Relaxed structures: Fm-3m K2Se(111) on Fd-3m Ge(111)

4 cells of K2Se(111) on 7 of Ge(111), with [1-10] along [2-31]; the film is strained by −2.0% and −2.0% in the plane and +1.9% along its normal. The learned potential PET-MAD placed the film on the substrate, for up to three pairs of terminations. DFT then relaxed up to 6 Å on each side of the interface, with the rest of the substrate held and the rest of the film rigid, and the same atoms of each slab alone.

The interface (98 Ge, 7 H, 40 K and 20 Se atoms), relaxed in r2SCAN+rVV10:
165
Lattice="-2.0004 10.3944 0 -8.0016 -6.9296 0 0 0 60.48" pbc="T T F"
H -7.991 -2.309 7.703
H -3.99 -2.309 7.703
H -5.991 1.156 7.703
H -1.99 1.156 7.703
H -7.991 4.621 7.703
H -3.99 4.621 7.703
H -1.99 8.085 7.703
Ge -7.993 -2.308 9.244
Ge -3.992 -2.308 9.244
Ge -5.992 1.157 9.244
Ge -1.992 1.157 9.244
Ge -7.993 4.622 9.244
Ge -3.992 4.622 9.244
Ge -1.992 8.086 9.244
Ge -7.994 -4.618 10.024
Ge -5.993 -1.153 10.024
Ge -1.992 -1.153 10.024
Ge -7.994 2.312 10.024
Ge -3.993 2.312 10.024
Ge -5.993 5.776 10.024
Ge -1.992 5.776 10.024
Ge -7.994 -4.619 12.469
Ge -5.994 -1.154 12.469
Ge -1.993 -1.154 12.469
Ge -7.994 2.31 12.469
Ge -3.993 2.31 12.469
Ge -5.994 5.775 12.469
Ge -1.993 5.775 12.469
Ge -5.994 -3.464 13.291
Ge -7.995 0 13.291
Ge -3.994 0 13.291
Ge -9.995 3.465 13.291
Ge -5.994 3.465 13.291
Ge -1.994 3.465 13.291
Ge -3.994 6.93 13.291
Ge -6.001 -3.465 15.74
Ge -8.002 0 15.74
Ge -4.001 0 15.74
Ge 0 0 15.74
Ge -6.001 3.465 15.74
Ge -2 3.465 15.74
Ge -4.001 6.93 15.74
Ge -8.002 -2.31 16.556
Ge -4.001 -2.31 16.556
Ge -6.001 1.155 16.556
Ge -2 1.155 16.556
Ge -8.002 4.62 16.556
Ge -4.001 4.62 16.556
Ge -2 8.084 16.556
Ge -8.002 -2.31 19.006
Ge -4.001 -2.31 19.006
Ge -6.001 1.155 19.006
Ge -2 1.155 19.006
Ge -8.002 4.62 19.006
Ge -4.001 4.62 19.006
Ge -2 8.084 19.006
Ge -8.002 -4.62 19.823
Ge -6.001 -1.155 19.823
Ge -2 -1.155 19.823
Ge -8.002 2.31 19.823
Ge -4.001 2.31 19.823
Ge -6.001 5.775 19.823
Ge -2 5.775 19.823
Ge -8.002 -4.62 22.273
Ge -6.001 -1.155 22.273
Ge -2 -1.155 22.273
Ge -8.002 2.31 22.273
Ge -4.001 2.31 22.273
Ge -6.001 5.775 22.273
Ge -2 5.775 22.273
Ge -6.001 -3.465 23.09
Ge -8.002 0 23.09
Ge -4.001 0 23.09
Ge 0 0 23.09
Ge -6.001 3.465 23.09
Ge -2 3.465 23.09
Ge -4.001 6.93 23.09
Ge -3.97 0.003 25.539
Ge -0.011 -0.007 25.539
Ge -5.999 3.474 25.55
Ge -4 6.963 25.544
Ge -6.006 -3.421 25.555
Ge -8.021 -0.018 25.552
Ge -1.957 3.471 25.553
Ge -5.993 1.144 26.294
Ge -8.011 4.635 26.31
Ge -3.978 4.634 26.305
Ge -7.992 -2.3 26.449
Ge -3.99 -2.298 26.398
Ge -1.987 1.164 26.385
Ge -1.994 8.094 26.391
Ge -5.981 1.012 28.785
Ge -8.155 4.74 28.808
Ge -3.848 4.76 28.805
Ge -7.985 -2.273 28.907
Ge -4.068 -2.176 28.897
Ge -1.865 1.222 28.88
Ge -2.026 8.002 28.889
Ge -7.972 2.328 29.076
Ge -3.985 2.369 29.051
Ge -6.015 5.806 29.096
Ge -1.98 -1.11 29.739
Ge -8.01 -4.528 30.014
Ge -6.02 -1.155 30.005
Ge -1.928 5.793 29.997
Se -1.948 -1.069 32.185
K -4.252 1.391 32.176
K -8.683 3.269 32.172
K -4.842 6.105 32.178
K -7.949 -2.205 32.518
Se -5.783 -4.442 33.734
Se -7.047 0.81 33.712
Se -2.95 4.008 33.759
K -4.905 -1.51 34.45
K -0.843 1.809 34.533
K -2.008 7.021 34.496
K -5.928 3.593 34.855
K -5.901 -4.449 36.944
K -6.935 0.711 36.93
K -2.9 4.169 36.957
K -1.915 -1.013 37.165
Se -4.912 -1.589 38.077
Se -0.912 1.876 38.077
Se -5.912 3.609 38.077
Se -1.912 7.073 38.077
K -7.913 -2.167 39.228
K -3.912 1.298 39.228
K -8.913 3.03 39.228
K -4.913 6.495 39.228
K -4.911 -1.589 41.418
K -0.91 1.876 41.418
K -5.911 3.609 41.418
K -1.911 7.073 41.418
Se -7.913 -2.166 42.568
Se -3.912 1.299 42.568
Se -8.913 3.031 42.568
Se -4.912 6.496 42.568
K -5.913 -4.477 43.719
K -1.912 -1.012 43.719
K -6.913 0.72 43.719
K -2.912 4.185 43.719
K -7.912 -2.166 45.909
K -3.911 1.299 45.909
K -8.912 3.031 45.909
K -4.911 6.496 45.909
Se -5.912 -4.476 47.059
Se -1.912 -1.011 47.059
Se -6.913 0.721 47.059
Se -2.912 4.186 47.059
K -4.913 -1.59 48.21
K -0.912 1.875 48.21
K -5.913 3.608 48.21
K -1.912 7.072 48.21
K -5.907 -4.468 50.377
K -1.906 -1.003 50.377
K -6.907 0.729 50.377
K -2.906 4.194 50.377
Se -4.91 -1.583 51.554
Se -0.909 1.882 51.554
Se -5.91 3.615 51.554
Se -1.909 7.08 51.554
K -7.914 -2.161 52.694
K -3.913 1.304 52.694
K -8.914 3.036 52.694
K -4.913 6.501 52.694

The strained slab of Fm-3m K2Se(111) alone (40 K and 20 Se atoms), relaxed in r2SCAN+rVV10:
60
Lattice="-2.0004 10.3944 0 -8.0016 -6.9296 0 0 0 33.6" pbc="T T F"
K -7.891 -2.129 6.678
K -3.891 1.336 6.678
K -8.892 3.068 6.678
K -4.891 6.533 6.678
Se -5.89 -4.441 7.827
Se -1.889 -0.976 7.827
Se -6.89 0.756 7.827
Se -2.889 4.221 7.827
K -4.889 -1.553 8.998
K -0.888 1.911 8.998
K -5.889 3.644 8.998
K -1.888 7.109 8.998
K -5.886 -4.439 11.173
K -1.885 -0.974 11.173
K -6.886 0.758 11.173
K -2.885 4.223 11.173
Se -4.885 -1.551 12.305
Se -0.885 1.914 12.305
Se -5.886 3.647 12.305
Se -1.885 7.111 12.305
K -7.886 -2.129 13.456
K -3.885 1.336 13.456
K -8.886 3.068 13.456
K -4.886 6.533 13.456
K -4.884 -1.551 15.646
K -0.884 1.914 15.646
K -5.885 3.647 15.646
K -1.884 7.111 15.646
Se -7.886 -2.128 16.796
Se -3.885 1.337 16.796
Se -8.886 3.069 16.796
Se -4.885 6.534 16.796
K -5.886 -4.439 17.947
K -1.885 -0.974 17.947
K -6.886 0.758 17.947
K -2.885 4.223 17.947
K -7.885 -2.128 20.137
K -3.884 1.337 20.137
K -8.885 3.069 20.137
K -4.884 6.534 20.137
Se -5.886 -4.438 21.287
Se -1.885 -0.973 21.287
Se -6.886 0.759 21.287
Se -2.885 4.224 21.287
K -4.886 -1.552 22.438
K -0.885 1.913 22.438
K -5.886 3.646 22.438
K -1.885 7.11 22.438
K -5.88 -4.43 24.605
K -1.879 -0.965 24.605
K -6.88 0.767 24.605
K -2.879 4.232 24.605
Se -4.883 -1.545 25.783
Se -0.882 1.92 25.783
Se -5.883 3.653 25.783
Se -1.882 7.117 25.783
K -7.887 -2.123 26.922
K -3.886 1.342 26.922
K -8.887 3.074 26.922
K -4.886 6.539 26.922
